Relaxed structures from a DFT study of Mg on C's site in SiC (P63mc); 4H polytype, quasi-cubic (k) C site, Mg relaxed off the site, like an interstitial beside a vacancy

They can include metastable forms, forms that only their symmetry keeps from distorting, and reference structures, such as a clean host or a free molecule. Many lattices were held, and may come from another functional.

A supercell with the defect (35 C, 1 Mg and 36 Si atoms, charge +4), relaxed in r2SCAN:
72
Lattice="9.228 0 0 4.614 7.9917 0 0 0 10.0714" pbc="T T T"
Si 4.611 2.661 0.015
Mg 0.592 0.341 1.145
C 6.174 0.017 1.878
C 10.734 2.611 1.877
C 4.594 2.651 1.896
C 7.663 2.661 1.884
C 3.102 5.337 1.879
C 6.135 5.303 1.882
C 9.23 5.328 1.873
C 7.631 7.987 1.878
Si 6.124 1.78 2.54
Si 4.605 4.411 2.54
Si 7.703 4.447 2.523
Si 10.765 4.465 2.519
Si 9.252 7.088 2.519
Si 3.079 1.776 2.553
Si 12.252 7.072 2.582
Si 9.165 2.076 2.736
Si 6.381 6.897 2.735
C 3.072 1.772 4.427
C 6.148 1.779 4.419
C 4.616 4.433 4.419
C 7.696 4.443 4.402
C 10.767 4.441 4.394
C 9.232 7.102 4.394
C 12.314 7.108 4.442
C 9.223 1.795 4.516
C 6.167 7.088 4.515
Si 6.137 0.01 5.028
Si 3.078 5.307 5.027
Si 9.234 5.33 5.035
Si 3.119 0.013 5.059
Si 1.572 2.692 5.06
Si 4.613 2.662 5.051
Si 7.647 2.691 5.065
Si 6.154 5.276 5.066
Si 13.836 7.987 5.063
C 4.613 2.662 6.937
C 7.679 2.7 6.922
C 10.773 2.691 6.923
C 6.178 5.298 6.923
C 9.233 5.33 6.913
C 12.284 5.308 6.901
C 7.718 7.981 6.922
C 10.74 7.982 6.903
C 13.838 7.988 7.034
Si 1.65 0.951 7.479
Si 7.56 0.966 7.481
Si 9.227 3.569 7.549
Si 4.617 6.062 7.481
Si 7.705 6.204 7.549
Si 10.762 6.212 7.548
Si 4.618 0.895 7.564
Si 6.14 3.543 7.58
Si 3.086 3.55 7.564
Si 13.796 7.964 8.987
C 1.55 0.893 9.39
C 7.674 0.907 9.403
C 9.225 3.56 9.437
C 4.623 6.19 9.402
C 7.697 6.206 9.437
C 10.773 6.219 9.439
C 4.624 0.887 9.458
C 6.15 3.549 9.469
C 3.082 3.559 9.459
Si 10.76 2.709 10.026
Si 7.727 7.961 10.027
Si 7.7 2.68 10.053
Si 6.172 5.326 10.052
Si 9.238 5.332 10.055
Si 12.298 5.34 10.06
Si 10.775 7.979 10.06

A supercell with the defect (127 C, 1 Mg and 128 Si atoms, charge +4), relaxed in r2SCAN:
256
Lattice="12.304 0 0 6.152 10.6556 0 0 0 20.1428" pbc="T T T"
Si 4.613 2.663 0
Si 7.683 2.662 -0.001
Si 6.147 5.322 -0.001
Mg 0.598 0.345 1.152
C 6.149 0.005 1.88
C 9.251 0.021 1.875
C 13.807 2.612 1.868
C 4.595 2.653 1.888
C 7.679 2.662 1.887
C 10.734 2.685 1.879
C 3.079 5.322 1.88
C 6.145 5.319 1.887
C 9.216 5.321 1.88
C 12.298 5.33 1.883
C 4.644 8.002 1.875
C 7.693 7.954 1.879
C 10.765 7.986 1.883
C 13.852 7.997 1.882
C 9.165 10.651 1.868
Si 6.145 1.779 2.531
Si 9.203 1.788 2.541
Si 4.613 4.433 2.531
Si 7.679 4.434 2.531
Si 10.746 4.485 2.533
Si 13.838 4.479 2.535
Si 6.15 7.076 2.541
Si 9.257 7.064 2.533
Si 12.316 7.111 2.527
Si 15.377 7.108 2.531
Si 10.798 9.745 2.535
Si 13.844 9.763 2.531
Si 3.081 1.779 2.556
Si 16.868 9.739 2.574
Si 12.234 2.102 2.728
Si 7.937 9.544 2.728
C 3.072 1.774 4.428
C 6.151 1.778 4.415
C 9.228 1.782 4.422
C 4.615 4.439 4.415
C 7.69 4.441 4.416
C 10.765 4.444 4.417
C 13.846 4.441 4.413
C 6.157 7.101 4.422
C 9.231 7.102 4.417
C 12.31 7.108 4.412
C 15.389 7.11 4.411
C 10.768 9.771 4.413
C 13.852 9.773 4.411
C 16.93 9.775 4.425
C 12.299 1.805 4.493
C 7.712 9.75 4.493
Si 3.109 0.014 5.093
Si 6.161 0.006 5.051
Si 9.222 0.011 5.06
Si 1.567 2.686 5.093
Si 4.623 2.669 5.058
Si 7.682 2.669 5.055
Si 10.726 2.688 5.099
Si 3.086 5.333 5.051
Si 6.152 5.319 5.055
Si 9.221 5.324 5.058
Si 12.304 5.335 5.055
Si 7.69 7.945 5.099
Si 4.621 7.981 5.06
Si 10.772 7.989 5.055
Si 13.848 7.995 5.05
Si 18.452 10.654 5.077
C 0.005 0.003 6.936
C 3.083 0.002 6.949
C 6.154 0 6.926
C 9.232 0.002 6.93
C 1.543 2.669 6.949
C 4.614 2.664 6.932
C 7.689 2.665 6.931
C 3.077 5.33 6.926
C 6.152 5.327 6.931
C 9.227 5.327 6.932
C 12.305 5.329 6.927
C 4.617 7.994 6.93
C 10.767 7.992 6.927
C 13.845 7.993 6.925
C 10.76 2.67 6.953
C 7.692 7.984 6.953
Si 1.542 0.89 7.58
Si 4.622 0.891 7.575
Si 7.689 0.889 7.567
Si 10.762 0.888 7.576
Si 3.083 3.557 7.575
Si 6.151 3.551 7.568
Si 9.218 3.555 7.579
Si 12.303 3.559 7.576
Si 4.614 6.215 7.567
Si 7.688 6.206 7.579
Si 10.765 6.215 7.566
Si 13.843 6.218 7.563
Si 6.151 8.876 7.576
Si 9.234 8.875 7.576
Si 12.306 8.879 7.563
Si 15.379 8.879 7.565
C 10.764 6.214 9.45
C 13.841 6.215 9.448
C 12.303 8.878 9.448
C 1.537 0.887 9.46
C 4.614 0.887 9.457
C 7.689 0.886 9.452
C 10.765 0.886 9.458
C 6.149 3.55 9.453
C 3.075 3.551 9.457
C 9.224 3.55 9.459
C 12.302 3.552 9.457
C 4.613 6.215 9.452
C 7.687 6.212 9.459
C 6.15 8.879 9.458
C 9.227 8.877 9.457
C 15.379 8.878 9.45
Si -0.001 -0.001 10.078
Si 4.615 2.664 10.078
Si 7.687 2.663 10.076
Si 10.765 2.664 10.078
Si 13.841 2.665 10.078
Si 6.15 5.325 10.076
Si 9.227 5.327 10.076
Si 12.304 5.33 10.072
Si 15.379 5.329 10.074
Si 7.69 7.99 10.078
Si 10.768 7.99 10.072
Si 13.841 7.991 10.07
Si 16.916 7.991 10.075
Si 9.229 10.654 10.078
Si 12.305 10.654 10.074
Si 15.379 10.653 10.075
C -0.001 -0.001 11.967
C 6.152 0 11.958
C 4.614 2.664 11.962
C 7.688 2.664 11.961
C 10.766 2.664 11.965
C 13.84 2.663 11.966
C 3.076 5.328 11.958
C 6.151 5.326 11.961
C 9.227 5.327 11.959
C 12.304 5.33 11.956
C 4.613 7.992 11.964
C 7.69 7.992 11.965
C 10.768 7.991 11.956
C 13.841 7.991 11.955
C 9.227 10.654 11.966
C 15.38 10.654 11.964
Si 3.079 1.778 12.58
Si 6.152 1.776 12.583
Si 9.224 1.778 12.579
Si 12.304 1.775 12.582
Si 4.614 4.44 12.583
Si 7.69 4.44 12.583
Si 10.767 4.446 12.577
Si 13.842 4.445 12.577
Si 6.152 7.1 12.579
Si 9.233 7.102 12.577
Si 12.306 7.105 12.579
Si 15.376 7.103 12.577
Si 7.689 9.768 12.582
Si 10.77 9.765 12.577
Si 13.839 9.765 12.577
Si 16.918 9.768 12.581
C 3.079 1.778 14.479
C 6.153 1.776 14.482
C 9.226 1.779 14.477
C 12.304 1.775 14.5
C 4.614 4.441 14.482
C 7.692 4.441 14.481
C 10.769 4.449 14.472
C 13.842 4.447 14.474
C 6.153 7.101 14.477
C 9.237 7.102 14.472
C 12.307 7.106 14.476
C 15.375 7.102 14.473
C 7.688 9.769 14.5
C 10.772 9.765 14.474
C 13.838 9.765 14.473
C 16.918 9.768 14.497
Si 3.092 0 15.07
Si 6.152 0.001 15.089
Si 9.21 0.002 15.07
Si 1.546 2.678 15.07
Si 4.618 2.666 15.092
Si 7.685 2.667 15.093
Si 10.756 2.681 15.067
Si 3.076 5.328 15.089
Si 6.152 5.323 15.093
Si 9.228 5.328 15.088
Si 12.305 5.335 15.087
Si 4.606 7.976 15.07
Si 7.7 7.974 15.067
Si 10.772 7.989 15.087
Si 13.84 7.991 15.089
Si 18.452 10.653 15.067
C 4.613 2.663 16.991
C 7.686 2.665 16.992
C 10.755 2.702 16.961
C 13.845 2.691 16.969
C 6.15 5.324 16.992
C 9.231 5.329 16.987
C 12.304 5.335 16.984
C 15.376 5.328 16.987
C 7.717 7.963 16.961
C 10.772 7.989 16.984
C 13.842 7.992 16.987
C 16.896 7.967 16.965
C 9.253 10.645 16.969
C 15.348 10.649 16.965
C 12.302 10.651 16.987
C 18.448 10.651 17.107
Si 1.644 0.949 17.522
Si 10.632 0.971 17.529
Si 6.158 8.722 17.529
Si 4.632 0.892 17.606
Si 7.667 0.892 17.614
Si 6.149 3.55 17.619
Si 3.088 3.566 17.606
Si 9.208 3.568 17.612
Si 12.298 3.572 17.596
Si 4.606 6.193 17.614
Si 7.694 6.19 17.612
Si 10.766 6.216 17.611
Si 13.84 6.218 17.613
Si 9.243 8.864 17.596
Si 12.306 8.877 17.613
Si 15.369 8.873 17.607
Si 18.405 10.626 19.047
C 1.545 0.892 19.454
C 4.615 0.886 19.513
C 7.692 0.885 19.515
C 10.744 0.91 19.466
C 6.145 3.547 19.52
C 9.223 3.55 19.515
C 3.075 3.553 19.513
C 12.295 3.562 19.499
C 4.613 6.218 19.515
C 7.686 6.212 19.515
C 10.762 6.213 19.513
C 13.841 6.217 19.514
C 6.161 8.849 19.466
C 9.233 8.866 19.499
C 12.305 8.877 19.514
C 15.385 8.882 19.507
Si 10.765 2.689 20.118
Si 13.833 2.713 20.087
Si 9.227 5.327 20.135
Si 12.302 5.345 20.132
Si 15.378 5.337 20.134
Si 7.711 7.978 20.118
Si 10.78 7.981 20.132
Si 13.843 7.992 20.134
Si 16.908 7.992 20.127
Si 9.266 10.623 20.087
Si 12.311 10.649 20.134
Si 15.375 10.647 20.127

A supercell with the defect (35 C, 1 Mg and 36 Si atoms, charge +4), relaxed in HSE06 with r2SCAN's correction to the forces for the k-mesh:
72
Lattice="9.2062 0 0 4.6031 7.9728 0 0 0 10.0483" pbc="T T T"
Si 4.596 2.653 0.011
Mg 0.59 0.342 1.143
C 6.161 0.017 1.87
C 4.581 2.644 1.888
C 10.705 2.603 1.869
C 7.644 2.653 1.876
C 3.094 5.326 1.871
C 6.118 5.292 1.874
C 9.206 5.315 1.864
C 7.608 7.967 1.87
Si 3.072 1.773 2.544
Si 6.111 1.778 2.531
Si 4.595 4.403 2.53
Si 7.685 4.438 2.511
Si 10.742 4.457 2.507
Si 9.232 7.075 2.507
Si 12.227 7.059 2.573
Si 9.145 2.085 2.732
Si 6.376 6.878 2.731
C 3.069 1.774 4.414
C 6.139 1.781 4.406
C 4.61 4.429 4.405
C 7.683 4.439 4.385
C 10.746 4.437 4.378
C 9.214 7.092 4.378
C 12.291 7.098 4.429
C 9.207 1.796 4.505
C 6.157 7.078 4.505
Si 3.114 0.016 5.044
Si 6.124 0.013 5.011
Si 1.57 2.69 5.045
Si 4.604 2.66 5.036
Si 3.071 5.299 5.011
Si 9.214 5.321 5.018
Si 7.63 2.689 5.05
Si 6.142 5.266 5.051
Si 13.805 7.972 5.051
C 4.602 2.656 6.918
C 7.66 2.695 6.903
C 10.747 2.687 6.905
C 6.164 5.285 6.904
C 9.211 5.318 6.893
C 12.253 5.296 6.881
C 7.701 7.962 6.904
C 10.714 7.963 6.882
C 13.804 7.969 7.015
Si 1.643 0.947 7.456
Si 4.605 0.891 7.545
Si 7.538 0.962 7.458
Si 3.075 3.541 7.545
Si 9.202 3.559 7.528
Si 4.602 6.045 7.458
Si 7.684 6.187 7.528
Si 10.733 6.196 7.527
Si 6.122 3.533 7.561
Si 13.76 7.944 8.965
C 1.538 0.886 9.365
C 4.606 0.881 9.434
C 7.649 0.901 9.376
C 3.068 3.546 9.434
C 6.128 3.536 9.445
C 9.195 3.547 9.412
C 4.604 6.171 9.376
C 7.671 6.187 9.412
C 10.741 6.2 9.414
Si 7.678 2.671 10.025
Si 10.73 2.701 9.999
Si 6.152 5.313 10.025
Si 9.212 5.318 10.028
Si 12.265 5.326 10.033
Si 7.704 7.941 9.999
Si 10.746 7.959 10.033

A supercell with the defect (35 C, 1 Mg and 36 Si atoms, charge +4), relaxed in PBEsol with r2SCAN's correction to the forces for the k-mesh:
72
Lattice="9.2371 0 0 4.6185 7.9995 0 0 0 10.0796" pbc="T T T"
Si 4.611 2.662 0.011
Mg 0.546 0.315 1.152
C 6.181 0.018 1.875
C 1.511 2.618 1.874
C 4.598 2.654 1.893
C 7.669 2.663 1.879
C 3.105 5.343 1.877
C 6.139 5.309 1.877
C 9.239 5.334 1.869
C 7.642 7.996 1.877
Si 6.132 1.785 2.538
Si 4.611 4.418 2.538
Si 7.714 4.455 2.518
Si 10.779 4.471 2.514
Si 9.263 7.1 2.514
Si 3.084 1.78 2.551
Si 12.262 7.08 2.583
Si 9.181 2.094 2.738
Si 6.403 6.903 2.738
C 3.081 1.782 4.428
C 6.161 1.788 4.419
C 4.627 4.445 4.419
C 7.71 4.455 4.398
C 10.783 4.453 4.392
C 9.247 7.116 4.392
C 12.332 7.123 4.444
C 9.239 1.803 4.522
C 6.179 7.104 4.521
Si 6.145 0.015 5.027
Si 3.083 5.317 5.026
Si 9.246 5.34 5.033
Si 3.126 0.018 5.06
Si 9.234 0 5.069
Si 1.577 2.7 5.061
Si 4.62 2.669 5.052
Si 7.657 2.7 5.064
Si 6.164 5.285 5.065
C 4.618 2.665 6.94
C 7.687 2.707 6.924
C 10.783 2.697 6.928
C 6.187 5.302 6.925
C 9.243 5.336 6.914
C 12.293 5.313 6.902
C 7.728 7.988 6.926
C 10.748 7.989 6.904
C 13.851 7.996 7.033
Si 1.65 0.95 7.481
Si 7.563 0.967 7.479
Si 4.618 6.064 7.479
Si 4.62 0.894 7.569
Si 6.142 3.545 7.585
Si 3.086 3.552 7.57
Si 9.233 3.572 7.553
Si 7.711 6.208 7.553
Si 10.769 6.216 7.551
Si 13.806 7.971 8.988
C 1.541 0.887 9.402
C 7.673 0.904 9.406
C 9.226 3.559 9.442
C 4.619 6.19 9.406
C 7.697 6.208 9.442
C 10.776 6.22 9.443
C 4.62 0.884 9.464
C 6.148 3.547 9.474
C 3.078 3.557 9.464
Si 10.765 2.706 10.034
Si 7.726 7.969 10.035
Si 7.704 2.681 10.056
Si 6.173 5.33 10.055
Si 9.243 5.336 10.059
Si 12.305 5.343 10.064
Si 10.78 7.985 10.063
